Relaxed structures from a DFT study of SiMe2Cl2 adsorbed on bare Si(100), with buckled dimers (p(2×2))

They can include metastable forms and reference structures, such as a clean host or a free molecule. Learned potentials proposed many of the starting structures, and made any amorphous part.

A slab (C2Cl2H22Si57), relaxed in r2SCAN+rVV10 with the first 32 atoms held:
83
Lattice="10.8715 0 0 0 10.8715 0 0 0 30" pbc="T T F"
H 0.814 0.797 5.007
H 6.227 0.815 5
H 1.92 1.904 5.007
H 7.338 1.927 5
H 3.515 3.532 5.007
H 8.969 3.509 5
H 4.622 4.638 5.007
H 10.08 4.62 5
H 6.25 6.233 5.007
H 0.791 6.251 5
H 7.356 7.339 5.007
H 1.903 7.362 5
H 3.533 8.945 5
H 8.951 8.968 5.007
H 4.644 10.056 5
H 10.057 10.074 5.007
Si 0 0 5.929
Si 5.436 0 5.929
Si 2.718 2.718 5.929
Si 8.154 2.718 5.929
Si 0 5.436 5.929
Si 5.436 5.436 5.929
Si 2.718 8.154 5.929
Si 8.154 8.154 5.929
Si 4.077 1.359 7.287
Si 9.513 1.359 7.287
Si 1.359 4.077 7.287
Si 6.795 4.077 7.287
Si 4.077 6.795 7.287
Si 9.513 6.795 7.287
Si 1.359 9.513 7.287
Si 6.795 9.513 7.287
Si 8.144 0.012 8.644
Si 5.482 2.673 8.644
Si 10.826 2.763 8.642
Si 2.707 5.446 8.644
Si 8.164 5.426 8.644
Si 0.045 8.108 8.644
Si 5.389 8.201 8.64
Si 2.728 10.861 8.645
Si 1.338 1.381 9.902
Si 4.098 4.057 9.902
Si 6.771 6.819 9.896
Si 9.533 9.492 9.902
Si 6.817 1.338 10.101
Si 9.493 4.096 10.099
Si 1.381 6.773 10.101
Si 4.056 9.534 10.099
Si 2.72 2.715 11.229
Si 5.439 5.434 11.219
Si 8.156 8.152 11.219
Si 0.003 10.87 11.229
Si 8.156 2.719 11.508
Si 0 5.434 11.508
Si 2.724 8.149 11.507
Si 5.441 10.866 11.507
Si 6.646 4.098 12.735
Si 9.492 6.944 12.735
Si 9.663 1.356 12.761
Si 4.084 1.505 12.761
Si 1.362 3.926 12.762
Si 4.239 6.794 12.759
Si 6.795 9.351 12.76
Si 1.213 9.506 12.76
Si 2.025 0.694 13.494
Si 3.427 4.736 13.481
Si 8.853 10.162 13.482
Si 7.518 6.073 13.662
Si 0.452 2.265 14.212
Si 5.005 3.17 14.196
Si 5.87 7.719 14.239
Si 10.421 8.585 14.196
Cl 8.427 5.165 15.805
H 5.253 6.108 16.73
H 7.473 8.343 16.726
H 5.631 4.525 17.439
H 9.065 7.971 17.417
Si 7.548 6.05 17.545
C 7.991 7.833 17.541
C 5.766 5.602 17.551
H 5.314 5.918 18.494
H 7.684 8.286 18.487
Cl 8.528 5.08 19.061

A slab (C2Cl2H22Si57), relaxed in r2SCAN+rVV10 with the first 32 atoms held:
83
Lattice="10.8715 0 0 0 10.8715 0 0 0 30" pbc="T T F"
H 0.814 0.797 5.007
H 6.227 0.815 5
H 1.92 1.904 5.007
H 7.338 1.927 5
H 3.515 3.532 5.007
H 8.969 3.509 5
H 4.622 4.638 5.007
H 10.08 4.62 5
H 6.25 6.233 5.007
H 0.791 6.251 5
H 7.356 7.339 5.007
H 1.903 7.362 5
H 3.533 8.945 5
H 8.951 8.968 5.007
H 4.644 10.056 5
H 10.057 10.074 5.007
Si 0 0 5.929
Si 5.436 0 5.929
Si 2.718 2.718 5.929
Si 8.154 2.718 5.929
Si 0 5.436 5.929
Si 5.436 5.436 5.929
Si 2.718 8.154 5.929
Si 8.154 8.154 5.929
Si 4.077 1.359 7.287
Si 9.513 1.359 7.287
Si 1.359 4.077 7.287
Si 6.795 4.077 7.287
Si 4.077 6.795 7.287
Si 9.513 6.795 7.287
Si 1.359 9.513 7.287
Si 6.795 9.513 7.287
Si 8.143 0.011 8.643
Si 5.481 2.669 8.638
Si 10.827 2.764 8.647
Si 2.708 5.444 8.643
Si 8.167 5.427 8.643
Si 0.046 8.105 8.639
Si 5.391 8.2 8.646
Si 2.727 10.865 8.646
Si 1.343 1.388 9.911
Si 4.102 4.051 9.896
Si 6.779 6.817 9.902
Si 9.534 9.489 9.893
Si 6.812 1.338 10.097
Si 9.488 4.099 10.104
Si 1.377 6.772 10.095
Si 4.054 9.539 10.101
Si 2.722 2.728 11.239
Si 5.444 5.43 11.212
Si 8.156 8.161 11.229
Si 0 10.865 11.217
Si 5.428 0.013 11.511
Si 8.135 2.727 11.505
Si 10.868 5.441 11.511
Si 2.716 8.149 11.498
Si 9.638 1.345 12.733
Si 4.227 6.764 12.709
Si 1.21 9.508 12.75
Si 4.095 1.539 12.781
Si 1.37 3.936 12.752
Si 6.622 4.073 12.773
Si 9.511 6.951 12.765
Si 6.775 9.362 12.76
Si 2.04 0.694 13.462
Si 7.445 6.133 13.478
Si 8.833 10.166 13.492
Si 3.352 4.802 13.665
Si 0.446 2.241 14.15
Si 5.859 7.69 14.181
Si 10.424 8.611 14.215
Si 4.997 3.169 14.29
H 10.482 4.696 15.6
Cl 2.705 6.037 15.787
H 10.314 6.285 16.388
C 10.572 5.235 16.546
H 2.102 2.825 16.602
Si 1.412 5.09 17.201
H 9.865 4.799 17.256
C 2.107 3.419 17.518
H 3.13 3.492 17.889
H 1.498 2.902 18.262
Cl 1.617 6.27 18.862

A slab (C2Cl2H22Si57), relaxed in r2SCAN+rVV10 with the first 32 atoms held:
83
Lattice="10.8715 0 0 0 10.8715 0 0 0 30" pbc="T T F"
H 0.814 0.797 5.007
H 6.227 0.815 5
H 1.92 1.904 5.007
H 7.338 1.927 5
H 3.515 3.532 5.007
H 8.969 3.509 5
H 4.622 4.638 5.007
H 10.08 4.62 5
H 6.25 6.233 5.007
H 0.791 6.251 5
H 7.356 7.339 5.007
H 1.903 7.362 5
H 3.533 8.945 5
H 8.951 8.968 5.007
H 4.644 10.056 5
H 10.057 10.074 5.007
Si 0 0 5.929
Si 5.436 0 5.929
Si 2.718 2.718 5.929
Si 8.154 2.718 5.929
Si 0 5.436 5.929
Si 5.436 5.436 5.929
Si 2.718 8.154 5.929
Si 8.154 8.154 5.929
Si 4.077 1.359 7.287
Si 9.513 1.359 7.287
Si 1.359 4.077 7.287
Si 6.795 4.077 7.287
Si 4.077 6.795 7.287
Si 9.513 6.795 7.287
Si 1.359 9.513 7.287
Si 6.795 9.513 7.287
Si 8.145 0.008 8.647
Si 5.48 2.672 8.646
Si 10.825 2.767 8.639
Si 2.704 5.445 8.644
Si 8.163 5.429 8.644
Si 0.044 8.108 8.647
Si 5.39 8.203 8.638
Si 2.729 10.862 8.643
Si 1.336 1.384 9.893
Si 4.092 4.055 9.902
Si 6.77 6.822 9.896
Si 9.527 9.484 9.912
Si 6.817 1.334 10.101
Si 9.494 4.101 10.096
Si 1.382 6.774 10.104
Si 4.059 9.535 10.096
Si 10.87 0.009 11.217
Si 2.714 2.712 11.229
Si 5.426 5.444 11.21
Si 8.149 8.145 11.241
Si 8.154 2.724 11.498
Si 0.001 5.433 11.512
Si 2.734 8.147 11.504
Si 5.442 10.86 11.511
Si 6.643 4.111 12.707
Si 1.233 9.53 12.732
Si 9.66 1.365 12.751
Si 4.094 1.511 12.761
Si 1.358 3.922 12.765
Si 4.247 6.8 12.77
Si 9.5 6.937 12.755
Si 6.774 9.335 12.781
Si 2.037 0.709 13.493
Si 3.424 4.739 13.476
Si 8.83 10.179 13.462
Si 7.515 6.072 13.669
Si 10.427 8.634 14.149
Si 0.444 2.263 14.217
Si 5.011 3.184 14.18
Si 5.868 7.705 14.288
H 0.348 6.197 15.655
Cl 8.125 4.85 15.798
H 0.486 4.62 16.472
H 8.715 8.093 16.543
C 0.232 5.674 16.608
Si 9.378 5.841 17.218
H 0.926 6.116 17.327
C 8.671 7.517 17.47
H 7.632 7.45 17.797
H 9.247 8.051 18.229
Cl 9.126 4.711 18.908

A slab (C2Cl2H22Si57), relaxed in r2SCAN+rVV10 with the first 32 atoms held:
83
Lattice="10.8715 0 0 0 10.8715 0 0 0 30" pbc="T T F"
H 0.814 0.797 5.007
H 6.227 0.815 5
H 1.92 1.904 5.007
H 7.338 1.927 5
H 3.515 3.532 5.007
H 8.969 3.509 5
H 4.622 4.638 5.007
H 10.08 4.62 5
H 6.25 6.233 5.007
H 0.791 6.251 5
H 7.356 7.339 5.007
H 1.903 7.362 5
H 3.533 8.945 5
H 8.951 8.968 5.007
H 4.644 10.056 5
H 10.057 10.074 5.007
Si 0 0 5.929
Si 5.436 0 5.929
Si 2.718 2.718 5.929
Si 8.154 2.718 5.929
Si 0 5.436 5.929
Si 5.436 5.436 5.929
Si 2.718 8.154 5.929
Si 8.154 8.154 5.929
Si 4.077 1.359 7.287
Si 9.513 1.359 7.287
Si 1.359 4.077 7.287
Si 6.795 4.077 7.287
Si 4.077 6.795 7.287
Si 9.513 6.795 7.287
Si 1.359 9.513 7.287
Si 6.795 9.513 7.287
Si 8.145 0.007 8.647
Si 5.481 2.672 8.646
Si 10.826 2.767 8.639
Si 2.705 5.445 8.644
Si 8.163 5.428 8.644
Si 0.045 8.108 8.647
Si 5.39 8.203 8.638
Si 2.729 10.861 8.643
Si 1.337 1.383 9.894
Si 4.093 4.055 9.903
Si 6.77 6.822 9.896
Si 9.528 9.484 9.912
Si 6.817 1.333 10.102
Si 9.494 4.1 10.096
Si 1.383 6.773 10.104
Si 4.059 9.534 10.097
Si -0.001 0.007 11.217
Si 2.715 2.711 11.23
Si 5.428 5.442 11.212
Si 8.15 8.144 11.24
Si 8.156 2.723 11.499
Si 0.003 5.432 11.512
Si 2.736 8.146 11.505
Si 5.444 10.859 11.512
Si 6.645 4.109 12.709
Si 1.233 9.527 12.733
Si 9.661 1.364 12.751
Si 4.096 1.51 12.761
Si 1.359 3.921 12.766
Si 4.249 6.799 12.772
Si 9.502 6.936 12.754
Si 6.776 9.333 12.782
Si 2.038 0.707 13.492
Si 3.426 4.738 13.477
Si 8.831 10.178 13.464
Si 7.518 6.07 13.667
Si 0.446 2.261 14.217
Si 5.012 3.182 14.181
Si 10.427 8.631 14.152
Si 5.872 7.704 14.29
H 0.376 6.18 15.641
Cl 8.15 4.838 15.795
H 0.524 4.593 16.436
C 0.27 5.644 16.588
H 8.755 8.063 16.592
Si 9.422 5.799 17.219
H 0.97 6.079 17.306
C 8.721 7.472 17.509
H 7.687 7.401 17.848
H 9.307 7.991 18.271
Cl 9.189 4.636 18.888

A slab (C2Cl2H22Si57), relaxed in r2SCAN+rVV10 with the first 32 atoms held:
83
Lattice="10.8715 0 0 0 10.8715 0 0 0 30" pbc="T T F"
H 0.814 0.797 5.007
H 6.227 0.815 5
H 1.92 1.904 5.007
H 7.338 1.927 5
H 3.515 3.532 5.007
H 8.969 3.509 5
H 4.622 4.638 5.007
H 10.08 4.62 5
H 6.25 6.233 5.007
H 0.791 6.251 5
H 7.356 7.339 5.007
H 1.903 7.362 5
H 3.533 8.945 5
H 8.951 8.968 5.007
H 4.644 10.056 5
H 10.057 10.074 5.007
Si 0 0 5.929
Si 5.436 0 5.929
Si 2.718 2.718 5.929
Si 8.154 2.718 5.929
Si 0 5.436 5.929
Si 5.436 5.436 5.929
Si 2.718 8.154 5.929
Si 8.154 8.154 5.929
Si 4.077 1.359 7.287
Si 9.513 1.359 7.287
Si 1.359 4.077 7.287
Si 6.795 4.077 7.287
Si 4.077 6.795 7.287
Si 9.513 6.795 7.287
Si 1.359 9.513 7.287
Si 6.795 9.513 7.287
Si 8.143 0.011 8.645
Si 5.478 2.679 8.644
Si 10.826 2.764 8.643
Si 2.707 5.447 8.645
Si 8.172 5.418 8.642
Si 0.039 8.112 8.644
Si 5.393 8.197 8.638
Si 2.725 10.865 8.646
Si 1.334 1.384 9.907
Si 4.097 4.062 9.911
Si 6.779 6.811 9.887
Si 9.528 9.492 9.912
Si 6.82 1.347 10.094
Si 9.497 4.092 10.107
Si 1.371 6.77 10.094
Si 4.058 9.532 10.092
Si 2.721 2.718 11.236
Si 5.468 5.42 11.216
Si 8.169 8.122 11.217
Si 0.001 10.869 11.237
Si 5.43 0.014 11.489
Si 8.155 2.714 11.517
Si 0.004 5.434 11.517
Si 2.704 8.16 11.489
Si 4.175 6.746 12.706
Si 6.843 9.414 12.707
Si 9.674 1.365 12.778
Si 4.077 1.505 12.763
Si 1.353 3.916 12.778
Si 6.667 4.108 12.75
Si 9.481 6.922 12.752
Si 1.213 9.512 12.763
Si 2.03 0.688 13.511
Si 3.43 4.68 13.493
Si 8.91 10.159 13.493
Si 7.68 5.908 13.892
Si 5.978 7.611 13.951
Si 0.453 2.265 14.242
Si 5.028 3.148 14.198
Si 10.442 8.562 14.198
Cl 3.904 9.755 15.839
Cl 8.182 5.399 15.858
Si 5.338 8.246 16.109
H 3.624 6.503 16.474
H 7.17 9.853 16.525
C 4.511 6.848 17.011
H 5.2 6.005 17.11
C 6.756 8.99 17.051
H 7.55 8.25 17.174
H 4.2 7.165 18.009
H 6.429 9.32 18.039
